Relaxed structures: P-6m2 NbN(10-10) on Fm-3m KH(100)

2 cells of NbN(10-10) on 1 of KH(100), with [1-21-3] along [011]; the film is strained by −2.1% and −4.6% in the plane and +1.9% along its normal. The learned potential PET-MAD placed the film on the substrate, for up to three pairs of terminations. DFT then relaxed up to 6 Å on each side of the interface, with the rest of the substrate held and the rest of the film rigid, and the same atoms of each slab alone.

The interface (7 H, 7 K, 10 N and 10 Nb atoms), relaxed in r2SCAN+rVV10:
34
Lattice="3.9764 0 0 0 3.9764 0 0 0 44.8" pbc="T T F"
K 3.976 0 7.066
H 1.983 1.987 7.113
H 3.975 0.004 9.877
K 1.997 1.996 9.88
K 0 0 12.687
H 1.988 1.988 12.687
H 0 0 15.499
K 1.988 1.988 15.499
K 0 0 18.31
H 1.988 1.988 18.31
H 0.03 0.009 21.135
K 2.017 1.998 21.12
H 2.041 2.005 23.894
K 0.049 0.016 23.958
N 2.062 0.022 26.601
N 0.072 2.01 26.601
Nb 2.061 2.01 27.206
Nb 0.073 0.022 27.317
N 1.065 1.014 29.026
N 3.059 3.007 29.026
Nb 3.055 1.017 29.908
Nb 1.068 3.004 29.908
N 2.062 0.023 31.635
N 0.074 2.011 31.635
Nb 0.071 0.024 32.522
Nb 2.059 2.012 32.522
N 1.063 1.019 34.242
N 3.052 3.007 34.242
Nb 3.052 1.019 35.131
Nb 1.063 3.007 35.131
N 2.058 0.025 36.818
N 0.07 2.013 36.818
Nb 0.072 0.029 37.734
Nb 2.06 2.017 37.734

The strained slab of P-6m2 NbN(10-10) alone (10 N and 10 Nb atoms), relaxed in r2SCAN+rVV10:
20
Lattice="3.9764 0 0 0 3.9764 0 0 0 25.6" pbc="T T F"
N 2.068 0.024 7.229
N 0.08 2.012 7.229
Nb 0.08 0.025 7.873
Nb 2.068 2.013 7.873
N 1.074 1.019 9.637
N 3.062 3.007 9.637
Nb 3.062 1.019 10.521
Nb 1.074 3.007 10.521
N 2.068 0.026 12.249
N 0.079 2.014 12.249
Nb 0.077 0.027 13.136
Nb 2.065 2.015 13.136
N 1.069 1.022 14.857
N 3.058 3.01 14.857
Nb 3.058 1.022 15.745
Nb 1.069 3.01 15.745
N 2.064 0.028 17.432
N 0.076 2.016 17.432
Nb 0.078 0.032 18.348
Nb 2.066 2.02 18.348
